Relaxed crystal structures

NaSiAsTe (Pca21), relaxed in r2SCAN:
{"group": "Pca2_1", "cell": {"a": 6.691, "b": 10.428, "c": 6.315}, "sites": [["Na", "4a", 0.9771, 0.3619, 0.355], ["Si", "4a", 0.0933, 0.0993, -0.0761], ["As", "4a", 0.0715, 0.0871, 0.303], ["Te", "4a", 1.0006, 0.3261, 0.8486]]}

CsSiAsTe (P-43m), relaxed in r2SCAN:
{"group": "P-43m", "cell": {"a": 9.376}, "sites": [["Cs", "3d", 0.5, 0, 0], ["Cs", "1b", 0.5, 0.5, 0.5], ["Si", "4e", 0.1153, 0.1153, 0.1153], ["As", "4e", 0.86, 0.86, 0.86], ["Te", "4e", 0.2644, 0.2644, 0.2644]]}

KSi3As2P (Pbam), relaxed in r2SCAN:
{"group": "Pbam", "cell": {"a": 10.094, "b": 19.14, "c": 3.617}, "sites": [["K", "4g", 0.8207, 0.2007, 0], ["Si", "4g", 0.1117, 0.015, 0], ["Si", "4g", 0.1735, 0.1331, 0], ["Si", "4h", 0.4064, 0.0354, 0.5], ["As", "4h", 0.2182, 0.958, 0.5], ["As", "4g", 0.4118, 0.1146, 0], ["P", "4h", 0.11, 0.1945, 0.5]]}

CsNaSi6As6 (P21/m), relaxed in r2SCAN:
{"group": "P2_1/m", "cell": {"a": 10.093, "b": 7.322, "c": 10.989, "beta": 107.49}, "sites": [["Na", "2e", 0.4935, 0.25, 0.5046], ["Cs", "2e", 0.8941, 0.25, 0.3846], ["Si", "2e", 0.1209, 0.25, 0.0295], ["Si", "2e", 0.1211, 0.75, 0.0293], ["Si", "2e", 0.2551, 0.25, 0.2456], ["Si", "2e", 0.2536, 0.75, 0.2453], ["Si", "4f", 0.4275, -0.0004, 0.0648], ["As", "4f", 0.1927, 0.0009, 0.9261], ["As", "2e", 0.4805, 0.25, 0.2079], ["As", "2e", 0.4798, 0.75, 0.2081], ["As", "4f", 0.2352, 0.0004, 0.371]]}

CsNaGeSi5As6 (P21/m), relaxed in r2SCAN:
{"group": "P2_1/m", "cell": {"a": 10.105, "b": 7.354, "c": 11.026, "beta": 107.33}, "sites": [["Na", "2e", 0.4961, 0.25, 0.5057], ["Cs", "2e", 0.8916, 0.25, 0.3825], ["Si", "2e", 0.1225, 0.25, 0.0326], ["Si", "2e", 0.119, 0.75, 0.0258], ["Si", "2e", 0.2556, 0.25, 0.2485], ["Ge", "2e", 0.2494, 0.75, 0.246], ["Si", "4f", 0.4287, -0.001, 0.0658], ["As", "4f", 0.194, 0.0022, 0.9279], ["As", "2e", 0.4802, 0.25, 0.2079], ["As", "2e", 0.4831, 0.75, 0.2078], ["As", "4f", 0.2353, 0.0066, 0.3763]]}

CsNaSnSi5As4P2 (P21/m), relaxed in r2SCAN:
{"group": "P2_1/m", "cell": {"a": 10.099, "b": 7.345, "c": 11.028, "beta": 105.8}, "sites": [["Na", "2e", 0.4888, 0.25, 0.5077], ["Cs", "2e", 0.8913, 0.25, 0.3816], ["Si", "2e", 0.126, 0.25, 0.0434], ["Si", "2e", 0.1133, 0.75, 0.0189], ["Si", "2e", 0.2544, 0.25, 0.2597], ["Sn", "2e", 0.2407, 0.75, 0.2544], ["Si", "4f", 0.4295, -0.0014, 0.0678], ["As", "4f", 0.1978, 0.0069, 0.9321], ["As", "2e", 0.4779, 0.25, 0.2091], ["As", "2e", 0.4897, 0.75, 0.2071], ["P", "4f", 0.2379, 0.0215, 0.3867]]}

CsNaSnSi5As6 (P21/m), relaxed in r2SCAN:
{"group": "P2_1/m", "cell": {"a": 10.119, "b": 7.448, "c": 11.116, "beta": 105.83}, "sites": [["Na", "2e", 0.4943, 0.25, 0.5072], ["Cs", "2e", 0.8866, 0.25, 0.3745], ["Si", "2e", 0.126, 0.25, 0.0423], ["Si", "2e", 0.1134, 0.75, 0.018], ["Si", "2e", 0.256, 0.25, 0.2557], ["Sn", "2e", 0.2399, 0.75, 0.2516], ["Si", "4f", 0.4295, -0.0018, 0.0673], ["As", "4f", 0.1976, 0.0068, 0.9331], ["As", "2e", 0.478, 0.25, 0.2065], ["As", "2e", 0.4884, 0.75, 0.205], ["As", "4f", 0.2355, 0.0211, 0.3906]]}

Cs2Na2SnSi11As10P2 (Pm), relaxed in r2SCAN:
{"group": "Pm", "cell": {"a": 10.096, "b": 7.332, "c": 11.012, "beta": 106.69}, "sites": [["Cs", "1a", 0.893, 0, 0.383], ["Cs", "1b", 0.1093, 0.5, 0.6172], ["Na", "1a", 0.49, 0, 0.5094], ["Na", "1b", 0.5074, 0.5, 0.4971], ["Si", "1a", 0.1208, 0, 0.0369], ["Si", "1b", 0.1133, 0.5, 0.0162], ["Si", "1a", 0.2502, 0, 0.257], ["Sn", "1b", 0.2408, 0.5, 0.2532], ["Si", "2c", 0.429, 0.2498, 0.0692], ["As", "2c", 0.1965, 0.2433, 0.9291], ["As", "1a", 0.4755, 0, 0.2124], ["As", "1b", 0.4917, 0.5, 0.2088], ["P", "2c", 0.2357, 0.2286, 0.385], ["Si", "1b", 0.8738, 0.5, 0.9642], ["Si", "1a", 0.8789, 0, 0.9686], ["Si", "1b", 0.7402, 0.5, 0.7518], ["Si", "1a", 0.7469, 0, 0.754], ["Si", "2c", 0.572, 0.2479, 0.9368], ["As", "2c", 0.8061, 0.2513, 0.0711], ["As", "1b", 0.517, 0.5, 0.7956], ["As", "1a", 0.5224, 0, 0.7938], ["As", "2c", 0.7627, 0.2507, 0.6275]]}

Cs2Na2PbSi11As10P2 (Pm), relaxed in r2SCAN:
{"group": "Pm", "cell": {"a": 10.101, "b": 7.337, "c": 11.013, "beta": 106.56}, "sites": [["Cs", "1a", 0.89, 0, 0.382], ["Cs", "1b", 0.1032, 0.5, 0.617], ["Na", "1a", 0.5103, 0, 0.5053], ["Na", "1b", 0.5177, 0.5, 0.4918], ["Si", "1a", 0.1314, 0, 0.0333], ["Si", "1b", 0.1222, 0.5, 0.0043], ["Si", "1a", 0.2593, 0, 0.2541], ["Pb", "1b", 0.2403, 0.5, 0.2475], ["Si", "2c", 0.4417, 0.2508, 0.0664], ["As", "2c", 0.2099, 0.241, 0.9249], ["As", "1a", 0.4841, 0, 0.209], ["As", "1b", 0.504, 0.5, 0.2052], ["As", "2c", 0.2446, 0.2233, 0.3967], ["Si", "1b", 0.8832, 0.5, 0.9566], ["Si", "1a", 0.8899, 0, 0.9625], ["Si", "1b", 0.7479, 0.5, 0.7447], ["Si", "1a", 0.7568, 0, 0.748], ["Si", "2c", 0.5834, 0.2476, 0.9324], ["As", "2c", 0.8179, 0.2513, 0.0654], ["As", "1b", 0.5259, 0.5, 0.7919], ["As", "1a", 0.533, 0, 0.7895], ["P", "2c", 0.7687, 0.2507, 0.6308]]}

Cs2Na2SnSi11As8P4 (Pm), relaxed in r2SCAN:
{"group": "Pm", "cell": {"a": 10.089, "b": 7.264, "c": 10.969, "beta": 106.69}, "sites": [["Cs", "1a", 0.895, 0, 0.387], ["Cs", "1b", 0.1063, 0.5, 0.614], ["Na", "1a", 0.4977, 0, 0.5074], ["Na", "1b", 0.516, 0.5, 0.4958], ["Si", "1a", 0.1268, 0, 0.0353], ["Si", "1b", 0.1198, 0.5, 0.0146], ["Si", "1a", 0.2553, 0, 0.2566], ["Sn", "1b", 0.2465, 0.5, 0.2527], ["Si", "2c", 0.4355, 0.2496, 0.0675], ["As", "2c", 0.2032, 0.243, 0.9264], ["As", "1a", 0.4812, 0, 0.212], ["As", "1b", 0.4978, 0.5, 0.2083], ["P", "2c", 0.2417, 0.2284, 0.3862], ["Si", "1b", 0.8801, 0.5, 0.9613], ["Si", "1a", 0.885, 0, 0.9653], ["Si", "1b", 0.7464, 0.5, 0.7475], ["Si", "1a", 0.7525, 0, 0.7493], ["Si", "2c", 0.5785, 0.248, 0.9347], ["As", "2c", 0.8126, 0.251, 0.0697], ["As", "1b", 0.5226, 0.5, 0.7923], ["As", "1a", 0.5279, 0, 0.7906], ["P", "2c", 0.765, 0.2508, 0.6312]]}

Cs2Na2SnSi11As10P2 (Pm), relaxed in r2SCANh:
{"group": "Pm", "cell": {"a": 10.083, "b": 7.3, "c": 11.007, "beta": 106.68}, "sites": [["Cs", "1a", 0.89, 0, 0.383], ["Cs", "1b", 0.1037, 0.5, 0.6164], ["Na", "1a", 0.5062, 0, 0.5052], ["Na", "1b", 0.5197, 0.5, 0.4939], ["Si", "1a", 0.1297, 0, 0.0318], ["Si", "1b", 0.1228, 0.5, 0.0121], ["Si", "1a", 0.2586, 0, 0.2509], ["Sn", "1b", 0.2494, 0.5, 0.2482], ["Si", "2c", 0.4382, 0.2499, 0.0641], ["As", "2c", 0.2061, 0.2433, 0.9246], ["As", "1a", 0.4832, 0, 0.2074], ["As", "1b", 0.4993, 0.5, 0.2039], ["As", "2c", 0.2428, 0.2295, 0.3896], ["Si", "1b", 0.8829, 0.5, 0.9593], ["Si", "1a", 0.8879, 0, 0.9635], ["Si", "1b", 0.7487, 0.5, 0.7468], ["Si", "1a", 0.7556, 0, 0.7488], ["Si", "2c", 0.5817, 0.2479, 0.9321], ["As", "2c", 0.8154, 0.251, 0.0664], ["As", "1b", 0.5258, 0.5, 0.7913], ["As", "1a", 0.5314, 0, 0.7893], ["P", "2c", 0.7685, 0.2507, 0.632]]}

Cs2Na2SnSi11As10P2 (P1), relaxed in r2SCAN:
{"group": "P1", "cell": {"a": 10.176, "b": 7.202, "c": 10.96, "alpha": 90.06, "beta": 102.91, "gamma": 88.29}, "sites": [["Cs", "1a", 0.9, 0, 0.374], ["Cs", "1a", 0.1537, 0.5036, 0.631], ["Na", "1a", 0.5101, 0.0552, 0.5123], ["Na", "1a", 0.6829, 0.5068, 0.4565], ["Si", "1a", 0.1382, -0.019, 0.0286], ["Si", "1a", 0.1326, 0.4537, 0.0445], ["Si", "1a", 0.2496, 0.0327, 0.2373], ["Sn", "1a", 0.3694, 0.5182, 0.3802], ["Si", "1a", 0.445, 0.2514, 0.0611], ["Si", "1a", 0.4472, 0.7515, 0.0691], ["As", "1a", 0.2219, 0.228, 0.9258], ["As", "1a", 0.2232, 0.7092, 0.9528], ["As", "1a", 0.4798, 0.0091, 0.208], ["As", "1a", 0.5207, 0.4985, 0.1995], ["As", "1a", 0.1546, 0.3406, 0.2554], ["As", "1a", 0.2552, 0.8533, 0.4123], ["Si", "1a", 0.8987, 0.4874, 0.9664], ["Si", "1a", 0.9013, -0.0082, 0.9644], ["Si", "1a", 0.7828, 0.4952, 0.7542], ["Si", "1a", 0.787, -0.0056, 0.7514], ["Si", "1a", 0.5966, 0.2512, 0.9301], ["Si", "1a", 0.5959, 0.7544, 0.9333], ["As", "1a", 0.8151, 0.242, 0.0671], ["As", "1a", 0.8195, 0.7448, 0.0673], ["As", "1a", 0.555, 0.5062, 0.79], ["As", "1a", 0.5598, 0.0023, 0.7889], ["P", "1a", 0.816, 0.2451, 0.6402], ["P", "1a", 0.8235, 0.7412, 0.6437]]}
